Relaxed structures from a DFT study of PF3 adsorbed on Ru(0001) precovered with 5.9 CO per nm²

They can include metastable forms and reference structures, such as a clean host or a free molecule. Learned potentials proposed many of the starting structures, and made any amorphous part.

A slab (C6F3O6PRu64), relaxed in rev-vdW-DF2 with the first 32 atoms held:
80
Lattice="10.8425 0 0 -5.4212 9.3898 0 0 0 22.5" pbc="T T F"
Ru 0 1.565 6
Ru 2.711 1.565 6
Ru 5.421 1.565 6
Ru 8.132 1.565 6
Ru -1.355 3.912 6
Ru 1.355 3.912 6
Ru 4.066 3.912 6
Ru 6.777 3.912 6
Ru -2.711 6.26 6
Ru 0 6.26 6
Ru 2.711 6.26 6
Ru 5.421 6.26 6
Ru -4.066 8.607 6
Ru -1.355 8.607 6
Ru 1.355 8.607 6
Ru 4.066 8.607 6
Ru 1.355 0.783 8.138
Ru 4.066 0.783 8.138
Ru 6.777 0.783 8.138
Ru 9.487 0.783 8.138
Ru 0 3.13 8.138
Ru 2.711 3.13 8.138
Ru 5.421 3.13 8.138
Ru 8.132 3.13 8.138
Ru -1.355 5.477 8.138
Ru 1.355 5.477 8.138
Ru 4.066 5.477 8.138
Ru 6.777 5.477 8.138
Ru -2.711 7.825 8.138
Ru 0 7.825 8.138
Ru 2.711 7.825 8.138
Ru 5.421 7.825 8.138
Ru 0.024 1.559 10.263
Ru 2.717 1.563 10.257
Ru 5.43 1.56 10.257
Ru 8.119 1.557 10.265
Ru -1.347 3.888 10.256
Ru 1.346 3.917 10.266
Ru 4.071 3.908 10.257
Ru 6.798 3.919 10.264
Ru 2.728 6.243 10.263
Ru 5.418 6.241 10.263
Ru -2.723 6.266 10.258
Ru 0.024 6.267 10.256
Ru -4.053 8.619 10.263
Ru -1.349 8.585 10.264
Ru 1.356 8.623 10.265
Ru 4.071 8.604 10.255
Ru 1.358 0.779 12.325
Ru 6.781 0.782 12.327
Ru 0 3.139 12.314
Ru 8.137 3.132 12.313
Ru 1.35 5.474 12.312
Ru 4.068 5.477 12.325
Ru 6.789 5.478 12.315
Ru -2.707 7.816 12.313
Ru -0.002 7.818 12.315
Ru 4.07 0.734 12.43
Ru 9.493 0.813 12.435
Ru 2.674 3.149 12.426
Ru 5.464 3.153 12.429
Ru -1.351 5.475 12.429
Ru 2.686 7.807 12.434
Ru 5.451 7.805 12.433
C 4.118 0.489 14.309
C 9.516 1.084 14.312
C 2.4 3.236 14.302
C 5.637 3.338 14.309
C 5.647 7.646 14.312
C 2.418 7.723 14.311
P -1.367 5.482 14.636
O 2.255 3.269 15.449
F -2.076 4.307 15.418
F -0.001 5.464 15.429
F -2.04 6.682 15.413
O 4.151 0.362 15.459
O 9.534 1.23 15.459
O 5.721 3.445 15.457
O 5.747 7.556 15.461
O 2.273 7.683 15.457

A slab (C6F3O6PRu64), relaxed in rev-vdW-DF2 with the first 32 atoms held:
80
Lattice="10.8425 0 0 -5.4212 9.3898 0 0 0 22.5" pbc="T T F"
Ru 0 1.565 6
Ru 2.711 1.565 6
Ru 5.421 1.565 6
Ru 8.132 1.565 6
Ru -1.355 3.912 6
Ru 1.355 3.912 6
Ru 4.066 3.912 6
Ru 6.777 3.912 6
Ru -2.711 6.26 6
Ru 0 6.26 6
Ru 2.711 6.26 6
Ru 5.421 6.26 6
Ru -4.066 8.607 6
Ru -1.355 8.607 6
Ru 1.355 8.607 6
Ru 4.066 8.607 6
Ru 1.355 0.783 8.138
Ru 4.066 0.783 8.138
Ru 6.777 0.783 8.138
Ru 9.487 0.783 8.138
Ru 0 3.13 8.138
Ru 2.711 3.13 8.138
Ru 5.421 3.13 8.138
Ru 8.132 3.13 8.138
Ru -1.355 5.477 8.138
Ru 1.355 5.477 8.138
Ru 4.066 5.477 8.138
Ru 6.777 5.477 8.138
Ru -2.711 7.825 8.138
Ru 0 7.825 8.138
Ru 2.711 7.825 8.138
Ru 5.421 7.825 8.138
Ru 2.729 1.573 10.248
Ru -4.048 8.603 10.249
Ru 0.009 1.562 10.256
Ru 5.434 1.561 10.262
Ru 8.129 1.562 10.271
Ru -1.341 3.893 10.259
Ru 1.354 3.909 10.285
Ru 4.066 3.906 10.271
Ru 6.803 3.921 10.262
Ru 5.428 6.245 10.253
Ru -2.712 6.27 10.265
Ru 0.025 6.268 10.251
Ru 2.729 6.254 10.267
Ru -1.357 8.589 10.263
Ru 1.36 8.618 10.26
Ru 4.084 8.61 10.251
Ru 6.791 0.788 12.321
Ru 8.135 3.142 12.317
Ru 0.021 3.153 12.319
Ru 2.719 3.169 12.324
Ru 1.369 5.446 12.32
Ru 4.052 5.464 12.319
Ru 6.795 5.486 12.31
Ru -2.695 7.818 12.322
Ru -0.001 7.819 12.31
Ru 1.385 0.815 12.412
Ru 4.103 0.753 12.432
Ru 9.465 0.817 12.428
Ru 5.455 3.163 12.443
Ru -1.344 5.482 12.431
Ru 2.691 7.809 12.43
Ru 5.451 7.794 12.423
C 4.432 0.499 14.283
C 1.425 1.14 14.283
C 9.141 1.097 14.277
C 5.493 3.421 14.32
C 2.404 7.603 14.293
C 5.595 7.598 14.304
P -1.356 5.437 14.638
O 4.633 0.363 15.415
O 8.954 1.248 15.41
O 1.44 1.328 15.424
F -0.587 4.285 15.402
F -2.728 5.316 15.412
O 2.249 7.487 15.434
O 5.506 3.575 15.466
F -0.767 6.654 15.452
O 5.673 7.495 15.453

A slab (C6F3O6PRu64), relaxed in rev-vdW-DF2 with the first 32 atoms held:
80
Lattice="10.8425 0 0 -5.4212 9.3898 0 0 0 22.5" pbc="T T F"
Ru 0 1.565 6
Ru 2.711 1.565 6
Ru 5.421 1.565 6
Ru 8.132 1.565 6
Ru -1.355 3.912 6
Ru 1.355 3.912 6
Ru 4.066 3.912 6
Ru 6.777 3.912 6
Ru -2.711 6.26 6
Ru 0 6.26 6
Ru 2.711 6.26 6
Ru 5.421 6.26 6
Ru -4.066 8.607 6
Ru -1.355 8.607 6
Ru 1.355 8.607 6
Ru 4.066 8.607 6
Ru 1.355 0.783 8.138
Ru 4.066 0.783 8.138
Ru 6.777 0.783 8.138
Ru 9.487 0.783 8.138
Ru 0 3.13 8.138
Ru 2.711 3.13 8.138
Ru 5.421 3.13 8.138
Ru 8.132 3.13 8.138
Ru -1.355 5.477 8.138
Ru 1.355 5.477 8.138
Ru 4.066 5.477 8.138
Ru 6.777 5.477 8.138
Ru -2.711 7.825 8.138
Ru 0 7.825 8.138
Ru 2.711 7.825 8.138
Ru 5.421 7.825 8.138
Ru -2.711 6.264 10.248
Ru 1.361 8.607 10.248
Ru 4.081 8.609 10.249
Ru 2.718 1.546 10.256
Ru 0.018 1.574 10.25
Ru 5.421 1.575 10.264
Ru 8.131 1.564 10.256
Ru -1.357 3.895 10.258
Ru 1.346 3.917 10.256
Ru 4.088 3.919 10.255
Ru 6.792 3.891 10.257
Ru 2.718 6.243 10.263
Ru 0.016 6.271 10.264
Ru 5.422 6.272 10.27
Ru -4.067 8.596 10.301
Ru -1.342 8.603 10.274
Ru 4.069 0.783 12.312
Ru 0.013 3.134 12.311
Ru 5.416 3.131 12.313
Ru 8.133 3.139 12.319
Ru 1.361 5.468 12.309
Ru 4.058 5.477 12.316
Ru -0.019 7.832 12.32
Ru 1.361 0.81 12.38
Ru 6.733 0.806 12.433
Ru 9.5 0.824 12.41
Ru 2.711 3.132 12.439
Ru -1.334 5.484 12.419
Ru 6.754 5.45 12.427
Ru -2.683 7.823 12.39
Ru 2.714 7.787 12.425
Ru 5.405 7.827 12.391
C -4.002 8.622 13.787
C 6.368 0.956 14.29
C 9.559 1.063 14.296
C 2.715 3.123 14.334
C 6.291 5.331 14.266
C 2.751 7.555 14.306
P -1.14 5.448 14.624
O -4.077 8.628 14.977
F 0.303 5.385 15.277
O 6.17 1.038 15.427
O 9.585 1.197 15.442
F -1.787 4.262 15.44
O 6.021 5.271 15.39
O 2.718 3.116 15.49
F -1.701 6.637 15.492
O 2.775 7.429 15.455
